Relaxed structures: P42/mnm TaO2(110) on P63mc AlN(11-20)

4 cells of TaO2(110) on 3 of AlN(11-20), with [1-11] along [1-101]; the film is strained by +3.9% and −3.5% in the plane and −1.0% along its normal. The learned potential PET-MAD placed the film on the substrate, for up to three pairs of terminations. DFT then relaxed up to 6 Å on each side of the interface, with the rest of the substrate held and the rest of the film rigid, and the same atoms of each slab alone.

The strained slab of P42/mnm TaO2(110) alone (64 O and 32 Ta atoms), relaxed in r2SCAN+rVV10:
96
Lattice="4.9718 5.3721 0 -9.9436 5.3721 0 0 0 26.88" pbc="T T F"
O 2.417 5.093 6.86
O -6.231 7.799 6.887
O -3.883 2.536 7.067
O -4.975 4.979 7.088
Ta -5.514 6.45 8.017
Ta 1.884 6.541 7.977
O -5.017 10.022 8.013
O -1.26 1.929 8.129
Ta 3.009 3.752 8.069
O 1.237 2.954 8.246
O 0.003 5.622 8.155
O -7.462 5.67 8.245
O -3.677 7.269 8.17
O -2.61 4.465 8.421
O -1.358 8.348 8.442
Ta -4.493 3.707 8.649
Ta -1.797 6.268 8.681
Ta -3.272 9.305 8.671
Ta 0.522 1.111 8.906
Ta -0.647 3.747 8.936
O 2.647 5.135 9.509
O -6.121 7.914 9.537
O -3.694 2.104 9.637
O -5.102 5.377 9.654
O 0.577 4.168 10.534
O -2.02 6.553 10.497
O -8.299 7.003 10.543
O -3.17 8.978 10.5
Ta -0.059 2.402 11.522
Ta -1.082 4.955 11.54
Ta 2.286 5.088 11.5
Ta -8.889 5.269 11.524
Ta -6.475 7.642 11.52
Ta -3.819 2.612 11.573
Ta -4.944 4.923 11.591
O -5.735 9.627 11.617
O -1.949 1.558 11.725
O -2.972 4.456 11.799
O -6.841 5.717 11.834
O -4.528 7.039 11.751
O -0.853 8.486 11.806
O 0.574 6.058 11.908
Ta -2.668 7.715 11.988
O 1.938 3.26 12.206
O 0.587 1.073 13.114
O -0.656 3.759 13.114
O -1.899 6.445 13.114
O -3.142 9.131 13.114
O -3.758 2.418 13.677
O -5.001 5.104 13.677
O 2.457 5.104 13.677
O -6.244 7.79 13.677
Ta 0.585 1.076 15.145
Ta -4.384 3.757 15.061
Ta -0.658 3.762 15.145
Ta 3.073 3.758 15.061
Ta -5.627 6.444 15.061
Ta -1.9 6.448 15.145
Ta 1.83 6.444 15.061
Ta -3.143 9.134 15.145
O -1.317 1.835 15.216
O 1.242 3.002 15.189
O -2.559 4.521 15.216
O -7.459 5.688 15.189
O -0.001 5.688 15.189
O -3.802 7.207 15.216
O -1.244 8.374 15.189
O -5.045 9.893 15.216
O -3.78 2.411 16.533
O -5.023 5.097 16.533
O 2.434 5.097 16.533
O -6.266 7.783 16.533
O 0.612 1.078 17.256
O -0.631 3.764 17.256
O -1.873 6.45 17.256
O -3.116 9.136 17.256
Ta -3.721 2.418 18.39
Ta -4.964 5.104 18.39
Ta 2.494 5.104 18.39
Ta -6.207 7.79 18.39
Ta 0.011 2.434 18.732
Ta -8.689 5.12 18.732
Ta -1.232 5.12 18.732
Ta -2.475 7.806 18.732
O -1.882 1.622 18.854
O -5.556 3.218 18.876
O 1.902 3.218 18.876
O -3.125 4.308 18.854
O -6.799 5.904 18.876
O 0.659 5.904 18.876
O -4.367 6.994 18.854
O -5.61 9.68 18.854
O 0.619 1.082 19.933
O -0.624 3.768 19.933
O -1.867 6.454 19.933
O -3.11 9.14 19.933
